Relaxed structures: Fm-3m ZrN(100) on Pm-3m CoAl(100)

4 cells of ZrN(100) on 5 of CoAl(100), with [01-1] along [012]; the film is strained by −2.8% and −2.8% in the plane and +1.0% along its normal. The learned potential PET-MAD placed the film on the substrate, for up to three pairs of terminations. DFT then relaxed up to 6 Å on each side of the interface, with the rest of the substrate held and the rest of the film rigid, and the same atoms of each slab alone.

The interface (25 Al, 25 Co, 24 N and 24 Zr atoms), relaxed in r2SCAN+rVV10:
98
Lattice="2.8165 5.633 0 -5.633 2.8165 0 0 0 40.32" pbc="T T F"
Al -1.41 1.409 7.046
Al -4.226 4.226 7.046
Al -1.41 4.226 7.046
Al 1.407 4.226 7.046
Al -1.41 7.043 7.046
Co -2.817 2.816 8.37
Co 0 2.816 8.37
Co -2.817 5.632 8.37
Co 0 5.633 8.37
Co 2.816 5.633 8.37
Al -1.409 1.408 9.824
Al -4.225 4.224 9.824
Al -1.409 4.224 9.824
Al 1.408 4.224 9.824
Al -1.409 7.041 9.824
Co -5.632 2.817 11.215
Co -2.816 2.817 11.215
Co 0.001 2.817 11.215
Co -2.816 5.633 11.215
Co 0.001 5.633 11.215
Al -1.408 1.408 12.617
Al -4.225 4.225 12.617
Al -1.408 4.225 12.617
Al 1.408 4.225 12.617
Al -1.408 7.041 12.617
Co 0 0 14.025
Co -2.816 2.817 14.025
Co 0 2.817 14.025
Co -2.816 5.633 14.025
Co 0 5.633 14.025
Al -1.393 1.413 15.442
Al -4.239 4.22 15.442
Al -1.413 4.239 15.442
Al 1.408 4.225 15.437
Al -1.404 7.026 15.442
Co -2.816 2.816 16.774
Co -0.002 2.869 16.862
Co -2.869 5.63 16.862
Co 0.053 5.635 16.862
Co -2.814 8.397 16.862
Al -1.275 1.448 18.24
Al -4.359 4.184 18.241
Al -1.448 4.359 18.241
Al -1.368 6.907 18.24
Al 1.409 4.224 18.402
Co -2.817 2.817 19.303
Co -0.3 3.191 19.775
Co -3.192 5.332 19.775
Co 0.377 5.933 19.775
Co -2.515 8.072 19.775
Zr 0.002 1.407 21.493
Zr -2.815 2.814 21.544
Zr -1.407 5.631 21.493
Zr 1.409 4.223 21.573
N -0.7 3.506 21.714
N -3.507 4.93 21.714
N 0.693 6.332 21.714
N -2.114 7.756 21.714
N 0.001 1.406 23.869
N -2.815 2.815 23.878
N 1.409 4.223 23.909
N -1.407 5.631 23.869
Zr -0.7 3.516 23.973
Zr -3.517 4.929 23.973
Zr 0.703 6.333 23.973
Zr -2.114 7.746 23.973
Zr 0.001 1.406 26.269
Zr -2.815 2.814 26.269
N -0.703 3.519 26.269
Zr 1.41 4.223 26.269
N -3.519 4.927 26.269
Zr -1.407 5.631 26.269
N 0.705 6.335 26.269
N -2.111 7.743 26.269
N 0.001 1.406 28.583
N -2.815 2.814 28.583
Zr -0.703 3.519 28.583
N 1.41 4.223 28.583
Zr -3.519 4.927 28.583
N -1.407 5.631 28.583
Zr 0.705 6.335 28.583
Zr -2.111 7.743 28.583
Zr 0 1.405 30.878
Zr -2.817 2.813 30.878
N -0.702 3.517 30.912
Zr 1.408 4.221 30.878
N -3.519 4.925 30.912
Zr -1.408 5.63 30.878
N 0.706 6.333 30.912
N -2.111 7.742 30.912
Zr -0.703 3.518 33.088
Zr -3.52 4.926 33.088
Zr 0.705 6.335 33.088
Zr -2.112 7.743 33.088
N 0.002 1.406 33.315
N -2.814 2.814 33.315
N 1.411 4.222 33.315
N -1.406 5.63 33.315

The strained slab of Fm-3m ZrN(100) alone (24 N and 24 Zr atoms), relaxed in r2SCAN+rVV10:
48
Lattice="2.8165 5.633 0 -5.633 2.8165 0 0 0 25.6" pbc="T T F"
N -0.701 3.517 6.938
N -3.518 4.925 6.938
N 0.707 6.333 6.938
N -2.11 7.741 6.938
Zr 0.003 1.404 7.128
Zr -2.814 2.812 7.128
Zr 1.411 4.221 7.128
Zr -1.405 5.629 7.128
N 0.003 1.404 9.321
N -2.814 2.812 9.321
Zr -0.701 3.516 9.349
N 1.411 4.221 9.321
Zr -3.518 4.925 9.349
N -1.405 5.629 9.321
Zr 0.707 6.333 9.349
Zr -2.11 7.741 9.349
Zr 0.003 1.404 11.643
Zr -2.814 2.812 11.643
N -0.701 3.517 11.643
Zr 1.411 4.221 11.643
N -3.518 4.925 11.643
Zr -1.405 5.629 11.643
N 0.707 6.333 11.643
N -2.11 7.741 11.643
N 0.003 1.404 13.957
N -2.814 2.812 13.957
Zr -0.701 3.517 13.957
N 1.411 4.221 13.957
Zr -3.518 4.925 13.957
N -1.405 5.629 13.957
Zr 0.707 6.333 13.957
Zr -2.11 7.741 13.957
Zr 0.001 1.403 16.253
Zr -2.815 2.811 16.253
N -0.701 3.515 16.286
Zr 1.41 4.219 16.253
N -3.517 4.923 16.286
Zr -1.407 5.628 16.253
N 0.707 6.331 16.286
N -2.109 7.739 16.286
Zr -0.702 3.516 18.462
Zr -3.518 4.924 18.462
Zr 0.706 6.333 18.462
Zr -2.11 7.741 18.462
N 0.004 1.403 18.689
N -2.813 2.812 18.689
N 1.412 4.22 18.689
N -1.404 5.628 18.689
